Relaxed crystal structures

CaMgTl (P-62m), relaxed in r2SCAN:
{"group": "P-62m", "cell": {"a": 8.205, "c": 4.172}, "sites": [["Ca", "3f", 0.4056, 0, 0], ["Mg", "3g", 0.7439, 0, 0.5], ["Tl", "1a", 0, 0, 0], ["Tl", "2d", "1/3", "2/3", 0.5]]}

NaCaBi (P-62m), relaxed in r2SCAN:
{"group": "P-62m", "cell": {"a": 8.133, "c": 4.764}, "sites": [["Na", "3f", 0.2437, 0, 0], ["Ca", "3g", 0.5857, 0, 0.5], ["Bi", "1b", 0, 0, 0.5], ["Bi", "2c", "1/3", "2/3", 0]]}
